Relaxed surfaces of Cs2Hg2OH2I4Br2 (Pc)

Miller indices refer to the conventional cell with roughly a = 7.5 Å, b = 13.5 Å, c = 8.9 Å, beta = 92.5°. A slab's termination, or an adsorbate's site, needn't be the most stable one. Unless it was free, the lattice is the bulk crystal's, which may come from another functional.

A (010) slab (4 Br, 4 Cs, 4 H, 4 Hg, 8 I and 2 O atoms), relaxed in r2SCAN+rVV10:
26
Lattice="7.3744 0 0 -0.4638 8.7747 0 0 0 31.0404" pbc="T T F"
I 2.256 4.538 8.049
Hg 0.32 5.493 9.537
I 5.441 6.705 10.19
Br -0.014 2.972 11.292
Cs 3.758 3.235 11.481
Br 1.865 6.321 12.077
H 3.283 8.281 12.727
O 4.105 0.369 12.993
Cs 7.279 0.016 13.24
Hg 0.386 4.555 13.566
H 3.85 0.443 13.923
I 5.343 5.463 14.449
I 2.051 2.918 15.049
I 1.819 7.305 15.991
I 5.575 1.076 16.591
H 3.619 4.83 17.117
Hg 0.618 0.168 17.474
Cs 7.047 4.403 17.801
O 3.873 4.756 18.047
H 3.515 3.893 18.314
Br 2.097 1.934 18.963
Cs 3.526 7.623 19.56
Br -0.245 7.36 19.749
I 5.673 2.318 20.85
Hg 0.552 1.106 21.503
I 2.488 0.15 22.992

A (010) slab (4 Br, 4 Cs, 4 H, 4 Hg, 8 I and 2 O atoms), relaxed in r2SCAN+rVV10:
26
Lattice="7.3744 0 0 -0.4638 8.7747 0 0 0 28.7603" pbc="T T F"
I 1.899 6.957 8.235
I 5.676 0.993 8.775
Hg 0.178 8.655 9.5
H 3.4 5.168 9.635
Cs 7.011 4.355 10.131
O 3.967 4.786 10.322
H 3.548 3.94 10.547
Br 2.094 1.849 10.926
Cs 3.615 7.695 11.834
Br -0.213 7.409 11.972
I 5.578 2.442 13.143
Hg 0.602 1.312 13.461
I 2.164 4.552 13.674
I 2.396 0.165 15.086
Hg 0.37 5.699 15.299
I 5.346 6.829 15.617
Br 0.019 3.022 16.788
Cs 3.847 3.308 16.926
Br 1.862 6.237 17.834
H 3.317 8.328 18.213
O 4.199 0.399 18.438
Cs 6.779 8.742 18.63
H 3.632 0.78 19.126
Hg 0.41 4.267 19.26
I 5.444 5.38 19.985
I 2.131 2.57 20.525

A (102) slab (12 Br, 12 Cs, 12 H, 12 Hg, 24 I and 6 O atoms), relaxed in r2SCAN+rVV10 with the first 26 atoms held:
78
Lattice="13.2785 0 0 0 17.5619 0 0 0 26.8098" pbc="T T F"
Cs 9.283 6.463 11.875
Cs 3.996 15.244 11.875
I 5.375 8.348 12.092
I 7.904 17.129 12.092
I 5.948 4.37 12.208
I 7.33 13.151 12.208
Hg 7.458 2.174 12.341
H 2.797 5.965 12.35
Hg 5.82 10.955 12.341
H 10.482 14.746 12.35
H 1.555 5.67 13.182
H 11.724 14.451 13.182
O 2.499 5.862 13.267
O 10.779 14.643 13.267
Br 4.195 0.809 13.517
Br 9.936 3.291 13.528
Br 9.084 9.59 13.517
Br 3.342 12.072 13.528
I 0.449 2.768 14.414
I 12.829 11.549 14.414
Cs 2.385 8.768 14.608
Cs 10.894 17.549 14.608
I 12.274 6.651 14.685
I 1.004 15.432 14.685
Hg 1.826 0.451 14.935
Hg 11.452 9.232 14.935
I 7.366 6.591 8.246
I 5.912 15.372 8.246
Cs 9.028 0.057 8.469
Cs 4.251 8.837 8.469
I 5.447 1.901 8.555
I 7.832 10.682 8.555
Hg 5.748 4.556 9.032
H 10.18 8.08 8.958
Hg 7.531 13.337 9.032
H 3.099 16.861 8.958
Br 3.329 5.653 9.632
H 11.512 7.725 9.633
Br 9.949 14.434 9.632
H 1.766 16.506 9.633
O 10.728 8.283 9.725
O 2.55 17.064 9.725
Br 9.053 3.252 9.844
Br 4.226 12.033 9.844
I 12.859 5.199 10.689
I 0.419 13.98 10.689
I 12.229 0.332 10.911
Cs 2.351 2.424 10.881
I 1.05 9.113 10.911
Cs 10.928 11.205 10.881
Hg 11.403 2.933 11.191
Hg 1.875 11.714 11.191
Cs 4.016 3.969 15.585
Cs 9.262 12.75 15.585
I 7.925 5.964 15.676
I 5.353 14.745 15.676
H 10.698 3.612 15.872
Hg 7.44 8.568 15.867
H 2.58 12.393 15.872
Hg 5.838 17.348 15.867
I 7.386 1.94 15.984
I 5.892 10.72 15.984
H 11.839 3.21 16.802
O 10.959 3.607 16.805
H 1.439 11.991 16.802
O 2.32 12.388 16.805
Br 3.403 0.721 17.217
Br 4.242 7.093 17.204
Br 9.876 9.502 17.217
Br 9.036 15.874 17.204
Hg 1.79 6.77 18.079
Hg 11.488 15.551 18.079
I 12.825 0.322 18.185
Cs 10.918 6.205 18.249
I 0.453 9.103 18.185
Cs 2.361 14.985 18.249
I 1.126 4.214 18.554
I 12.152 12.995 18.554

A (011) slab (8 Br, 8 Cs, 8 H, 8 Hg, 16 I and 4 O atoms), relaxed in r2SCAN+rVV10 with the first 19 atoms held:
52
Lattice="7.3744 0 0 -0.4638 15.9158 0 0 0 30.7073" pbc="T T F"
H 3.585 10.87 13.211
H 3.745 12.385 13.251
Cs -0.234 11.52 13.447
I 5.52 7.939 13.452
H 3.816 2.039 13.787
O 3.953 11.585 13.753
Cs -0.002 2.002 14.478
O 4.185 2.258 14.657
I 1.846 14.695 14.741
H 3.977 1.482 15.197
I 2.131 8.612 15.511
Br -0.067 5.183 16.01
Cs 3.778 5.095 16.236
Hg 0.099 14.433 16.843
Br -0.299 11.681 16.974
Cs 3.546 11.924 16.981
I 5.113 15.71 17.284
Hg 0.296 8.021 17.355
I 2.078 1.947 17.906
I 2.64 3.693 8.068
Br 0.342 0.292 8.627
Cs 4.187 0.238 9.067
Br 0.301 6.85 9.142
Cs 4.035 6.929 9.734
Hg 0.82 3.004 9.911
I 5.442 10.917 9.96
Hg 0.019 9.147 10.271
I 2.048 12.958 10.591
Hg 0.25 14.951 11.042
I 5.848 3.452 11.139
Br 2.254 1.315 11.788
Br 2.134 9.198 11.812
I 5.338 14.961 12.528
I 2.378 5.005 12.59
Hg 0.406 6.515 13.552
I 5.273 8.323 18.464
Br 1.907 6.32 19.08
Br 1.506 14.136 19.242
Hg 0.811 3.832 19.443
I 5.441 3.948 19.625
Hg -0.04 11.786 19.935
I 1.824 9.894 20.157
H 3.422 0.12 20.337
I 4.987 12.758 20.694
Cs 6.881 0.467 20.861
H 3.475 6.738 21.039
O 3.872 0.57 21.065
H 3.466 1.447 21.096
Cs 6.866 6.879 21.729
O 3.823 6.586 21.93
H 3.471 5.706 22.136
I 1.715 3.535 22.179

A (100) slab (8 Br, 8 Cs, 8 H, 8 Hg, 16 I and 4 O atoms), relaxed in r2SCAN+rVV10 with the first 22 atoms held:
52
Lattice="8.7869 0 0 0 13.2785 0 0 0 29.6746" pbc="T T F"
Br 1.711 3.342 12.106
Br 6.105 9.936 12.106
I 7.132 0.449 12.15
I 2.739 12.829 12.15
I 4.409 5.948 12.292
I 0.016 7.33 12.292
H 3.659 2.797 13.707
H 8.053 10.482 13.707
H 4.518 1.555 13.913
Cs 7.383 3.996 13.866
Cs 2.99 9.283 13.866
H 0.125 11.724 13.913
O 4.485 2.499 14.121
O 0.092 10.779 14.121
I 0.851 1.004 15.554
I 2.145 5.375 15.565
I 6.539 7.904 15.565
I 5.244 12.274 15.554
Cs 4.027 2.385 17.288
Cs 8.42 10.894 17.288
Br 7.058 4.195 17.383
Br 2.664 9.084 17.383
I 1.239 0.866 8.238
I 2.596 5.386 8.233
I 6.989 7.892 8.233
I 5.632 12.412 8.238
Cs 4.38 2.396 9.905
Cs 8.774 10.882 9.905
Br 7.426 4.196 10.032
Br 3.032 9.083 10.032
Hg 0.001 1.877 10.401
Hg 1.136 5.819 10.378
Hg 5.53 7.459 10.378
Hg 4.394 11.402 10.401
Hg 8.498 1.834 17.826
Hg 0.864 5.861 17.81
Hg 5.257 7.418 17.81
Hg 4.104 11.444 17.826
I 6.9 0.423 19.603
Br 1.282 3.367 19.57
Br 5.675 9.912 19.57
I 2.506 12.856 19.603
I 4.014 6.043 19.749
I 8.408 7.236 19.749
H 3.346 2.847 20.681
H 7.74 10.432 20.681
H 4.184 1.58 20.762
H 8.577 11.699 20.762
O 4.235 2.533 20.917
O 8.629 10.746 20.917
Cs 6.878 3.927 20.988
Cs 2.484 9.351 20.988

A (021) slab (8 Br, 8 Cs, 8 H, 8 Hg, 16 I and 4 O atoms), relaxed in r2SCAN+rVV10 with the first 29 atoms held:
52
Lattice="7.3744 0 0 -0.9277 22.0068 0 0 0 30.7182" pbc="T T F"
I 1.614 17.555 12.666
Hg 0.099 13.967 12.804
I 5.113 15.318 12.796
I 2.131 8.034 13.484
Br -0.299 11.415 13.844
Cs 3.546 11.647 13.77
I 4.881 20.028 13.842
H 3.816 1.262 14.046
Cs -0.002 1.457 14.709
O 4.185 1.758 14.794
Br -0.067 4.966 15.096
Br 1.625 14.447 15.069
Cs 3.778 4.958 15.338
Hg 0.296 8.09 15.42
H 3.281 17.837 15.393
H 3.977 1.205 15.56
H 3.121 16.395 15.859
Cs -0.698 17.087 15.866
I 1.382 20.512 16.03
O 3.49 17.25 16.132
I 5.288 8.688 16.431
Hg 0.064 12.577 16.761
I 5.056 13.712 17.062
I 1.899 10.699 17.234
Br 1.857 6.97 17.68
Hg 0.331 4.66 17.833
I 2.078 2.546 17.961
I 5.577 0.308 18.09
Hg -0.365 20.964 18.099
I 2.641 0.96 7.979
H 3.128 15.864 9.616
Cs -0.687 16.349 9.579
O 3.547 16.734 9.714
Hg 0.749 0.859 9.808
Br -0.519 19.814 9.786
Cs 3.285 20.107 10.107
I 1.729 13.634 10.566
H 3.427 16.882 10.665
I 5.885 1.549 11.026
Br 2.304 0.084 12.312
Hg -0.046 19.772 12.672
I 5.369 4.98 19.138
Br -0.737 18.344 19.061
Cs 3.066 18.655 19.105
H 3.95 2.724 20.373
Br 1.119 21.413 20.393
H 3.626 1.315 20.854
O 4.069 2.131 21.128
Cs 7.123 2.147 21.161
Hg -0.37 19.274 21.969
I 4.751 20.633 22.207
I 1.544 17.582 22.575

A (001) slab (16 Br, 16 Cs, 16 H, 16 Hg, 32 I and 8 O atoms), relaxed in r2SCAN+rVV10 with the first 54 atoms held:
104
Lattice="13.2785 0 0 0 14.7488 0 0 0 33.9294" pbc="T T F"
I 7.904 1.855 12.577
I 7.904 9.229 12.577
I 0.449 5.296 12.99
I 0.449 12.671 12.99
Br 4.195 0.067 13.191
Br 4.195 7.441 13.191
Cs 3.996 3.597 13.331
Cs 3.996 10.971 13.331
H 10.482 3.79 13.991
H 10.482 11.164 13.991
Cs 10.894 0.234 14.547
Cs 10.894 7.608 14.547
Hg 1.826 7.043 14.599
Hg 1.826 14.418 14.599
I 7.33 5.243 14.665
I 7.33 12.618 14.665
O 10.779 3.421 14.838
O 10.779 10.795 14.838
H 11.724 3.63 14.86
H 11.724 11.004 14.86
I 1.004 2.029 15.671
I 1.004 9.404 15.671
Hg 5.82 7.079 15.878
Hg 5.82 14.453 15.878
Br 3.342 5.518 16.349
Br 3.342 12.892 16.349
I 5.375 2.086 16.965
I 5.375 9.461 16.965
I 12.829 5.528 17.377
I 12.829 12.902 17.377
Br 9.084 0.299 17.579
Br 9.084 7.673 17.579
Cs 9.283 3.828 17.719
Cs 9.283 11.203 17.719
H 2.797 4.022 18.379
H 2.797 11.396 18.379
Cs 2.385 0.466 18.934
Cs 2.385 7.84 18.934
Hg 11.452 7.275 18.986
Hg 11.452 14.649 18.986
I 5.948 5.475 19.053
I 5.948 12.849 19.053
O 2.499 3.653 19.225
H 1.555 3.862 19.247
O 2.499 11.027 19.225
H 1.555 11.236 19.247
I 12.274 2.261 20.059
I 12.274 9.636 20.059
Hg 7.458 7.311 20.265
Hg 7.458 14.685 20.265
Br 9.936 5.75 20.736
Br 9.936 13.124 20.736
I 7.904 2.318 21.352
I 7.904 9.693 21.352
I 13.006 5.074 8.622
I 5.403 1.673 8.653
Br 9.175 7.252 8.74
I 12.954 12.49 8.692
Br 9.136 14.551 8.771
Cs 9.197 3.367 9.093
Cs 9.32 10.83 9.173
H 3.27 3.18 9.777
H 3.235 11.076 9.935
H 1.808 3.594 10.105
Hg 11.487 6.806 10.134
Cs 2.337 0.04 10.186
I 5.881 5.176 10.165
Cs 2.423 7.364 10.167
H 1.73 10.886 10.192
I 5.813 12.395 10.239
O 2.597 10.484 10.358
Hg 11.392 14.1 10.352
O 2.609 3.205 10.487
Hg 6.897 0.192 10.632
I 12.29 1.781 11.265
Hg 7.534 6.907 11.332
I 12.373 9.126 11.283
Br 9.948 5.345 11.948
Br 9.935 12.642 12.059
I 0.507 5.757 21.793
I 0.473 13.136 21.832
Br 4.238 7.772 21.897
Cs 3.921 11.244 21.945
Cs 4.084 4.025 22.109
Br 4.261 0.32 22.17
H 10.655 11.518 22.55
H 10.64 4.282 22.613
Hg 1.755 0.3 23.248
H 11.985 4.082 23.288
Cs 10.896 0.844 23.364
O 11.047 3.864 23.388
Cs 10.821 8.045 23.386
O 10.938 11.122 23.387
H 11.9 11.218 23.374
Hg 1.931 7.355 23.551
I 7.456 5.744 23.732
I 7.71 13.155 23.723
Hg 5.712 7.646 24.439
I 0.996 9.766 24.358
I 1.148 2.511 24.595
Hg 5.322 13.462 24.681
Br 3.455 5.972 25.232
I 5.196 10.012 25.547
Br 3.064 13.548 25.638

A (10-2) slab (12 Br, 12 Cs, 12 H, 12 Hg, 24 I and 6 O atoms), relaxed in r2SCAN+rVV10 with the first 34 atoms held:
78
Lattice="13.2785 0 0 0 16.7647 0 0 0 29.6663" pbc="T T F"
Br 9.084 2.656 12.462
Br 4.195 11.038 12.462
H 11.724 6.917 13.035
H 1.555 15.3 13.035
I 1.004 5.129 13.182
O 10.779 6.751 13.164
I 12.274 13.511 13.182
O 2.499 15.133 13.164
H 10.482 7.508 13.692
H 2.797 15.891 13.692
I 12.829 0.934 13.757
I 0.449 9.316 13.757
Hg 5.82 3.039 14.223
Hg 7.458 11.422 14.223
Cs 3.996 7.689 14.355
Cs 9.283 16.071 14.355
Br 3.342 1.463 14.639
Br 9.936 9.845 14.639
Cs 10.894 4.187 15.079
Cs 2.385 12.57 15.079
Hg 1.826 3.679 15.331
Hg 11.452 12.061 15.331
I 7.904 6.599 15.91
I 5.375 14.982 15.91
I 7.33 2.11 16.216
I 5.948 10.492 16.216
Br 4.195 4.755 16.322
Br 9.084 13.137 16.322
H 11.724 0.634 16.895
H 1.555 9.016 16.895
O 10.779 0.467 17.023
I 12.274 7.228 17.041
O 2.499 8.85 17.023
I 1.004 15.61 17.041
I 7.846 2.707 8.184
I 5.433 11.089 8.184
I 12.267 3.183 9.418
H 1.48 4.802 9.398
I 1.011 11.565 9.418
H 11.798 13.184 9.398
O 2.423 4.652 9.537
O 10.856 13.034 9.537
H 2.766 5.515 9.808
H 10.512 13.897 9.808
Hg 7.675 1.213 10.368
Hg 5.604 9.595 10.368
Cs 9.205 5.498 10.593
Br 3.329 7.859 10.574
Cs 4.074 13.88 10.593
Br 9.95 16.241 10.574
Cs 2.481 2.206 11.24
Cs 10.797 10.588 11.24
Hg 11.492 1.576 11.472
Hg 1.786 9.959 11.472
I 5.899 0.086 12.067
I 5.402 4.567 12.076
I 7.38 8.469 12.067
I 7.877 12.95 12.076
H 10.459 1.287 17.438
H 2.82 9.669 17.438
I 0.467 3.064 17.602
I 12.812 11.446 17.602
Cs 3.991 1.399 18.138
Cs 9.287 9.782 18.138
Hg 7.633 5.271 18.284
Hg 5.645 13.654 18.284
Br 9.928 3.565 18.47
Br 3.351 11.948 18.47
Cs 2.441 6.378 19.003
Cs 10.838 14.76 19.003
Hg 11.449 5.814 19.321
Hg 1.829 14.196 19.321
I 5.781 4.352 20.018
I 7.498 12.734 20.018
Br 9.102 6.931 20.12
Br 4.176 15.314 20.12
I 13.06 5.075 21.348
I 0.219 13.457 21.348

A (111) slab (12 Br, 12 Cs, 12 H, 12 Hg, 24 I and 6 O atoms), relaxed in r2SCAN+rVV10 with the first 38 atoms held:
78
Lattice="11.7657 0 0 4.9128 14.3724 0 0 0 32.0481" pbc="T T F"
Br 7.235 9.738 12.792
I 11.394 8.262 13.271
I 9.082 0.147 13.382
H 5.399 2.683 13.394
Br 10.662 4.168 13.461
H 5.94 1.268 13.564
Hg 11.446 1.508 13.696
H 13.738 10.835 13.794
I 6.87 5.838 14.014
O 5.785 2.087 14.056
Hg 8.997 7.447 14.073
I 10.392 12.613 14.187
O 14.124 10.789 14.683
I 3.055 4.873 14.844
Hg 8.019 11.453 14.839
H 14.279 11.716 14.915
Cs 4.778 8.788 15.603
I 5.656 12.637 15.579
Cs 3.445 1.146 16.029
Hg 12.424 4.882 15.987
Cs 8.204 2.852 16.121
Br 11.735 2.027 16.404
Br 8.308 9.171 16.387
Cs 11.784 10.059 16.744
I 10.296 6.062 17.083
I 13.818 13.416 17.496
Br 14.088 7.633 17.873
I 6.482 6.157 18.352
H 0.486 0.579 18.475
Br 5.749 2.064 18.542
I 9.082 12.415 18.463
H 5.94 13.536 18.645
Hg 11.446 13.776 18.777
H 8.826 8.731 18.876
I 1.957 3.733 19.095
O 5.785 14.355 19.137
Hg 4.084 5.343 19.154
I 5.479 10.508 19.268
I 4.907 10.277 8.282
H 10.785 4.395 8.567
I 12.068 7.976 8.735
I 10.568 0.308 9.129
H 10.972 2.976 9.128
Hg 14.378 9.247 9.112
H 6.729 12.838 9.145
O 10.915 3.909 9.388
I 8.157 7.072 9.853
O 7.282 12.747 9.929
I 5.76 0.375 10.333
H 7.372 13.648 10.275
Hg 13.226 13.877 10.438
Cs 9.707 10.81 10.599
Br 4.84 4.201 10.969
Cs 8.256 3.389 11.051
Br 13.25 11.246 11.057
Hg 5.833 6.696 11.19
Cs 13.175 5.08 11.271
I 3.605 8.17 11.89
Cs 4.881 12.056 11.865
I 2.013 1.201 12.291
I 9.831 2.679 19.678
O 9.206 8.605 19.757
Hg 14.901 9.347 20.065
H 9.286 9.502 20.112
I 12.486 10.484 20.609
Cs 11.585 6.655 20.715
Cs 3.45 0.689 21.165
Cs 15.173 13.433 21.187
Hg 7.823 3.477 21.261
Br 3.389 7.022 21.424
Br 11.822 14.31 21.396
Cs 6.876 7.789 21.981
I 5.348 3.913 22.153
I 9.003 11.136 22.573
Br 9.184 5.294 22.827
Hg 6.469 11.746 23.225
I 4.22 10.291 23.546
Br 5.923 14.283 23.562

A (11-1) slab (8 Br, 8 Cs, 8 H, 8 Hg, 16 I and 4 O atoms), relaxed in r2SCAN+rVV10 with the first 20 atoms held:
52
Lattice="11.1692 0 0 -4.5627 14.4873 0 0 0 28.9128" pbc="T T F"
O -1.727 10.959 12.24
Hg 1.39 5.504 12.343
Br 2.358 9.103 12.256
H -2.62 10.593 12.336
H -1.839 11.896 12.455
Hg 3.71 11.497 12.692
Br -0.945 3.463 12.956
I -4.339 13.793 13.117
I 8.635 7.272 13.5
Cs 7.882 1.034 13.998
I -0.211 13.939 14.171
Cs 0.016 9.991 14.746
I 1.573 6.011 14.957
Cs 4.847 8.111 15.025
I 5.332 3.796 15.144
I 3.527 11.812 15.413
Cs 1.543 2.108 15.566
Hg 9.256 5.847 15.654
I 7.655 10.94 16.022
H 6.027 13.588 16.353
I 3.767 9.609 8.152
I -0.465 1.781 8.902
I 0.575 6.246 9.908
Cs 0.208 10.325 9.855
Hg 4.438 8.29 10.347
Cs 8.155 4.326 10.357
I 2.793 13.208 10.771
H 6.115 1.283 11.216
Hg 0.377 1.475 11.438
O 6.156 2.197 11.532
I 4.889 5.967 11.606
H 5.234 2.425 11.73
Br 5.993 10.085 12.002
Br 2.684 2.886 12.07
Hg 0.426 13.829 16.851
O 6.096 14.337 16.962
H 9.735 0.093 17.142
I 9.526 3.678 17.161
Br 6.892 6.801 17.45
Br 7.314 0.623 17.537
Br -0.568 7.763 17.576
H 1.84 8.373 17.612
O 2.758 8.694 17.628
H 2.648 9.656 17.627
Hg 6.011 3.261 17.683
Hg -2.863 9.114 18.002
Br 3.557 1.235 18.254
I 0.313 11.546 18.39
Cs -3.206 13.164 19.141
Cs 4.498 7.327 19.852
I 6.111 3.824 20.283
I 7.554 9.647 20.61
